Relaxed structures: P6/mmm HfB2(10-11) on P63/mmc WSe2(0001)

5 cells of HfB2(10-11) on 7 of WSe2(0001), with [1-543] along [5-4-10]; the film is strained by −1.0% and −3.5% in the plane and +0.5% along its normal. The learned potential PET-MAD placed the film on the substrate, for up to three pairs of terminations. DFT then relaxed up to 6 Å on each side of the interface, with the rest of the substrate held and the rest of the film rigid, and the same atoms of each slab alone.

The interface (60 B, 30 Hf, 56 Se and 28 W atoms), relaxed in r2SCAN+rVV10:
174
Lattice="-1.6497 8.5719 0 -6.5986 -5.7146 0 0 0 50.4" pbc="T T F"
Se -6.592 -1.912 6.775
Se -3.293 -1.912 6.775
Se -4.942 0.946 6.775
Se -1.643 0.946 6.775
Se -6.592 3.803 6.775
Se -3.293 3.803 6.775
Se -1.643 6.66 6.775
W -6.595 -3.817 8.439
W -4.945 -0.959 8.439
W -1.646 -0.959 8.439
W -6.595 1.898 8.439
W -3.296 1.898 8.439
W -4.945 4.755 8.439
W -1.646 4.755 8.439
Se -6.595 -1.912 10.099
Se -3.296 -1.912 10.099
Se -4.945 0.945 10.099
Se -1.646 0.945 10.099
Se -6.595 3.803 10.099
Se -3.296 3.803 10.099
Se -1.646 6.66 10.099
Se -6.599 -3.81 13.415
Se -4.949 -0.952 13.415
Se -1.65 -0.952 13.415
Se -6.599 1.905 13.415
Se -3.299 1.905 13.415
Se -4.949 4.762 13.415
Se -1.65 4.762 13.415
W -6.599 -1.905 15.081
W -3.299 -1.905 15.081
W -4.949 0.952 15.081
W -1.65 0.952 15.081
W -6.599 3.81 15.081
W -3.299 3.81 15.081
W -1.65 6.667 15.081
Se -6.599 -3.81 16.748
Se -4.949 -0.952 16.748
Se -1.65 -0.952 16.748
Se -6.599 1.905 16.748
Se -3.299 1.905 16.748
Se -4.949 4.762 16.748
Se -1.65 4.762 16.748
Se -6.599 -1.905 19.957
Se -3.299 -1.905 19.957
Se -4.949 0.952 19.957
Se -1.65 0.952 19.957
Se -6.599 3.81 19.957
Se -3.299 3.81 19.957
Se -1.65 6.667 19.957
W -6.599 -3.81 21.623
W -4.949 -0.952 21.623
W -1.65 -0.952 21.623
W -6.599 1.905 21.623
W -3.299 1.905 21.623
W -4.949 4.762 21.623
W -1.65 4.762 21.623
Se -6.599 -1.905 23.289
Se -3.299 -1.905 23.289
Se -4.949 0.952 23.289
Se -1.65 0.952 23.289
Se -6.599 3.81 23.289
Se -3.299 3.81 23.289
Se -1.65 6.667 23.289
Se -4.957 -2.856 26.453
Se -6.633 0.004 26.464
Se -3.287 0.003 26.512
Se -0.046 0.01 26.49
Se -4.937 2.858 26.477
Se -1.683 2.876 26.519
Se -3.304 5.727 26.528
W -6.605 -3.79 28.134
W -4.976 -0.945 28.111
W -6.617 1.922 28.105
W -4.976 4.763 28.144
W -1.659 -0.954 28.205
W -3.321 1.898 28.186
W -1.651 4.779 28.186
Se -6.571 -5.673 29.824
Se -4.965 -2.827 29.781
Se -3.354 -0.041 29.849
Se -6.579 0.06 29.801
Se -4.992 2.851 29.803
Se -1.646 2.856 29.844
Se -3.334 5.681 29.866
B -4.308 -3.577 32.516
B -6.284 -1.302 32.525
B -1.985 0.445 32.52
B -3.972 2.729 32.512
B -1.662 6.712 32.521
Hf -6.229 -5.247 32.676
Hf -3.911 -1.223 32.692
Hf -5.904 1.034 32.676
Hf -1.603 2.771 32.683
Hf -3.58 5.069 32.689
B -1.466 -1.108 33.039
B -3.443 1.185 33.048
B -1.135 5.167 33.044
B -5.752 -2.836 33.054
B -5.42 3.461 33.056
B -6.609 -3.57 34.507
B -2.324 -1.851 34.504
B -4.303 0.438 34.504
B -6.279 2.719 34.505
B -1.993 4.431 34.504
Hf -4.175 -3.47 34.92
Hf -6.158 -1.181 34.918
Hf -1.868 0.533 34.913
Hf -3.844 2.817 34.918
Hf -1.541 6.821 34.912
B -6.038 -5.08 35.217
B -3.731 -1.075 35.212
B -5.711 1.208 35.211
B -1.417 2.922 35.221
B -3.398 5.212 35.219
B -4.559 -1.793 36.687
B -0.27 -0.081 36.688
B -6.54 0.491 36.687
B -2.248 2.206 36.688
B -4.228 4.493 36.687
Hf -6.424 -3.411 37.036
Hf -2.136 -1.698 37.036
Hf -4.116 0.588 37.036
Hf -6.095 2.875 37.035
Hf -1.804 4.589 37.036
B -3.985 -3.302 37.397
B -5.965 -1.016 37.397
B -1.676 0.699 37.397
B -3.655 2.984 37.397
B -1.346 6.985 37.397
B -4.821 -4.025 38.832
B -6.8 -1.739 38.832
B -2.511 -0.025 38.832
B -4.491 2.261 38.832
B -2.181 6.261 38.832
Hf -4.362 -1.625 39.182
Hf -0.072 0.09 39.182
Hf -6.341 0.661 39.182
Hf -2.052 2.375 39.182
Hf -4.032 4.661 39.182
B -6.218 -3.235 39.535
B -1.929 -1.521 39.535
B -3.909 0.765 39.535
B -5.889 3.051 39.535
B -1.599 4.765 39.535
B -2.76 -2.242 40.992
B -4.74 0.044 40.992
B -0.451 1.758 40.992
B -6.719 2.33 40.992
B -2.43 4.044 40.992
Hf -4.625 -3.854 41.299
Hf -6.604 -1.568 41.299
Hf -2.315 0.146 41.299
Hf -4.295 2.432 41.299
Hf -1.985 6.432 41.299
B -6.488 -5.47 41.676
B -4.179 -1.469 41.676
B -6.158 0.816 41.676
B -1.869 2.531 41.676
B -3.849 4.817 41.676
B -5.036 -2.212 43.212
B -0.747 -0.497 43.212
B -7.016 0.074 43.212
B -2.726 1.788 43.212
B -4.706 4.074 43.212
Hf -6.888 -3.814 43.447
Hf -2.599 -2.1 43.447
Hf -4.578 0.186 43.447
Hf -6.558 2.472 43.447
Hf -2.269 4.186 43.447
B -4.51 -3.758 43.714
B -6.49 -1.473 43.714
B -2.2 0.242 43.714
B -4.18 2.528 43.714
B -1.871 6.528 43.714

The strained slab of P6/mmm HfB2(10-11) alone (60 B and 30 Hf atoms), relaxed in r2SCAN+rVV10:
90
Lattice="-1.6497 8.5719 0 -6.5986 -5.7146 0 0 0 25.6" pbc="T T F"
B -4.293 -3.537 7.171
B -6.273 -1.251 7.172
B -1.984 0.463 7.172
B -3.963 2.749 7.171
B -1.654 6.749 7.171
Hf -6.222 -5.212 7.418
Hf -3.912 -1.211 7.418
Hf -5.892 1.074 7.418
Hf -1.603 2.789 7.418
Hf -3.582 5.074 7.418
B -5.753 -2.804 7.693
B -1.464 -1.09 7.693
B -3.443 1.196 7.693
B -5.423 3.482 7.693
B -1.134 5.197 7.693
B -6.617 -3.548 9.197
B -2.327 -1.834 9.197
B -4.307 0.452 9.197
B -6.287 2.738 9.197
B -1.997 4.452 9.197
Hf -4.186 -3.451 9.595
Hf -6.165 -1.165 9.595
Hf -1.876 0.549 9.595
Hf -3.856 2.835 9.595
Hf -1.546 6.835 9.595
B -6.046 -5.061 9.905
B -3.737 -1.061 9.905
B -5.716 1.225 9.905
B -1.427 2.94 9.905
B -3.407 5.226 9.905
B -4.57 -1.78 11.376
B -0.281 -0.066 11.376
B -6.55 0.506 11.376
B -2.26 2.22 11.376
B -4.24 4.506 11.376
Hf -6.435 -3.396 11.722
Hf -2.146 -1.682 11.722
Hf -4.125 0.604 11.722
Hf -6.105 2.89 11.722
Hf -1.816 4.604 11.722
B -3.997 -3.287 12.085
B -5.976 -1.001 12.085
B -1.687 0.713 12.085
B -3.667 2.999 12.085
B -1.357 6.999 12.085
B -4.832 -4.011 13.52
B -6.812 -1.725 13.52
B -2.523 -0.01 13.52
B -4.502 2.275 13.52
B -2.193 6.276 13.52
Hf -4.373 -1.61 13.87
Hf -0.084 0.104 13.87
Hf -6.353 0.675 13.87
Hf -2.064 2.39 13.87
Hf -4.043 4.676 13.87
B -6.23 -3.221 14.223
B -1.941 -1.506 14.223
B -3.921 0.78 14.223
B -5.9 3.065 14.223
B -1.611 4.78 14.223
B -2.772 -2.227 15.68
B -4.751 0.059 15.68
B -0.462 1.773 15.68
B -6.731 2.344 15.68
B -2.442 4.059 15.68
Hf -4.636 -3.84 15.987
Hf -6.616 -1.554 15.987
Hf -2.327 0.161 15.987
Hf -4.306 2.446 15.987
Hf -1.997 6.447 15.987
B -6.5 -5.455 16.364
B -4.19 -1.455 16.364
B -6.17 0.831 16.364
B -1.881 2.545 16.364
B -3.86 4.831 16.364
B -5.047 -2.197 17.9
B -0.758 -0.483 17.9
B -7.027 0.089 17.9
B -2.738 1.803 17.9
B -4.718 4.089 17.9
Hf -6.899 -3.799 18.135
Hf -2.61 -2.085 18.135
Hf -4.59 0.201 18.135
Hf -6.569 2.486 18.135
Hf -2.28 4.201 18.135
B -4.521 -3.744 18.402
B -6.501 -1.458 18.402
B -2.212 0.256 18.402
B -4.192 2.542 18.402
B -1.882 6.542 18.402
